Relaxed structures from a DFT study of Cl substituting for Al at the Σ3 (111)[1-10] symmetric tilt grain boundary in CsCl-type RuAl

They can include metastable forms and reference structures, such as a clean host or a free molecule. Learned potentials proposed many of the starting structures, and made any amorphous part.

A bicrystal and its third vector (Al55ClRu56), relaxed in r2SCAN:
112
Lattice="8.4373 0 0.0001 4.2186 7.3069 -0.0002 0.0002 -0.0009 24.9861" pbc="T T T"
Al 4.218 1.22 -0.001
Al 8.437 1.219 -0.001
Al 6.327 4.874 -0.001
Al 10.547 4.874 -0.001
Ru 2.109 0.001 1.158
Ru 6.328 0.001 1.158
Ru 4.218 3.656 1.158
Ru 8.437 3.655 1.165
Al 2.11 2.437 1.958
Al 6.327 2.437 1.958
Al 4.218 6.091 1.963
Al 8.437 6.092 1.958
Ru 4.218 1.219 2.6
Ru 8.437 1.219 2.603
Ru 6.328 4.873 2.602
Ru 10.547 4.873 2.602
Al 2.107 0 3.751
Al 6.33 0 3.751
Al 4.218 3.657 3.751
Al 8.437 3.654 3.765
Ru 2.111 2.436 4.484
Ru 6.326 2.436 4.484
Ru 4.218 6.09 4.495
Ru 8.437 6.092 4.484
Al 4.219 1.219 5.358
Al 8.437 1.223 5.366
Al 6.331 4.87 5.365
Al 10.543 4.87 5.366
Ru 2.123 0.009 6.24
Ru 6.314 0.009 6.24
Ru 4.218 3.638 6.24
Ru 8.437 3.654 6.259
Al 2.113 2.434 7.111
Al 6.324 2.434 7.111
Al 4.219 6.089 7.103
Al 8.437 6.095 7.111
Ru 8.437 1.234 8.009
Ru 6.343 4.864 8.008
Ru 10.532 4.864 8.008
Ru 4.218 1.219 8.114
Al 4.218 3.749 8.688
Al 6.246 7.26 8.688
Al 10.629 7.26 8.689
Al 8.437 3.654 8.772
Ru 2.151 2.413 9.886
Ru 6.284 2.414 9.884
Ru 4.219 6.089 9.912
Ru 8.436 6.14 9.883
Cl 4.222 1.213 10.44
Al 8.436 1.24 10.547
Al 6.347 4.862 10.544
Al 10.526 4.863 10.545
Ru 2.122 0.009 11.298
Ru 6.313 0.009 11.299
Ru 4.218 3.638 11.296
Ru 8.437 3.655 11.342
Al 4.218 6.089 12.474
Al 2.046 2.472 12.568
Al 6.391 2.473 12.567
Al 8.437 6.015 12.565
Ru 2.114 0.001 13.632
Ru 6.323 0.001 13.633
Ru 4.219 3.648 13.63
Ru 8.437 3.653 13.697
Al 4.218 1.219 14.444
Al 8.438 1.215 14.476
Al 6.325 4.871 14.475
Al 10.55 4.871 14.476
Ru 4.218 6.089 15.101
Ru 2.112 2.432 15.156
Ru 6.325 2.432 15.155
Ru 8.438 6.093 15.153
Al 2.112 0.001 16.238
Al 6.325 0.001 16.239
Al 4.219 3.65 16.237
Al 8.437 3.653 16.266
Ru 4.219 1.217 17.002
Ru 8.437 1.211 17.003
Ru 6.322 4.874 17.002
Ru 10.552 4.874 17.002
Al 2.109 2.435 17.87
Al 6.328 2.435 17.87
Al 4.219 6.088 17.867
Al 8.437 6.088 17.87
Ru 2.109 -0.001 18.742
Ru 6.329 -0.001 18.742
Ru 4.219 3.654 18.741
Ru 8.437 3.653 18.75
Al 4.219 1.218 19.628
Al 8.437 1.218 19.629
Al 6.328 4.871 19.628
Al 10.546 4.871 19.628
Ru 2.109 2.435 20.501
Ru 6.328 2.435 20.501
Ru 4.219 6.089 20.5
Ru 8.437 6.089 20.501
Al 2.11 0 21.231
Al 6.327 0 21.231
Al 4.219 3.653 21.231
Al 8.437 3.653 21.237
Ru 4.219 1.218 22.38
Ru 8.437 1.218 22.378
Ru 6.328 4.871 22.378
Ru 10.546 4.871 22.378
Al 2.108 2.436 23.029
Al 6.329 2.436 23.029
Al 4.219 6.089 23.027
Al 8.437 6.088 23.028
Ru 2.109 0 23.825
Ru 6.328 0 23.825
Ru 4.218 3.654 23.825
Ru 8.437 3.654 23.831

A bicrystal and its third vector (Al27ClRu28), relaxed in r2SCAN:
56
Lattice="4.2186 0 0.0001 0 7.3069 0.0032 0.0004 0.0109 25.0027" pbc="T T T"
Ru 2.11 0.003 1.151
Ru 0.001 3.654 1.154
Al 2.11 2.44 1.951
Al 0.001 6.09 1.954
Ru 0.001 1.218 2.59
Ru 2.11 4.877 2.597
Al 2.11 0.001 3.746
Al 0.001 3.657 3.749
Ru 2.11 2.436 4.476
Ru 0.001 6.093 4.487
Al 0.001 1.222 5.346
Al 2.11 4.871 5.357
Ru 2.11 0.022 6.243
Ru 0.001 3.636 6.245
Al 2.11 2.433 7.094
Al 0.001 6.098 7.088
Ru 2.11 4.859 8.002
Ru 0.001 1.238 8.144
Al 0.001 3.774 8.702
Al 2.11 7.215 8.665
Ru 2.11 2.389 9.867
Ru 0.002 6.109 9.922
Cl 4.218 1.358 10.459
Al 2.111 4.837 10.559
Ru 0.001 3.607 11.282
Ru 2.112 7.274 11.277
Al 0.001 6.043 12.536
Al 2.11 2.508 12.67
Ru 2.11 0.022 13.615
Ru 0.001 3.679 13.652
Al 0.001 1.247 14.472
Al 2.11 4.888 14.502
Ru 2.11 2.449 15.228
Ru 0.001 6.122 15.156
Al 2.11 0.023 16.236
Al 0.001 3.676 16.241
Ru 0.001 1.234 17.031
Ru 2.11 4.901 17.025
Al 2.11 2.461 17.891
Al 0.001 6.11 17.881
Ru 2.11 0.023 18.753
Ru 0.001 3.677 18.753
Al 0.001 1.242 19.649
Al 2.11 4.893 19.644
Ru 2.11 2.458 20.515
Ru 0.001 6.111 20.511
Al 2.11 0.023 21.243
Al 0.001 3.676 21.244
Ru 0.001 1.24 22.388
Ru 2.11 4.894 22.385
Al 2.11 2.459 23.044
Al 0.001 6.111 23.04
Ru 2.11 0.023 23.837
Ru 0.001 3.677 23.839
Al 0.001 1.23 24.994
Al 2.11 4.884 24.996
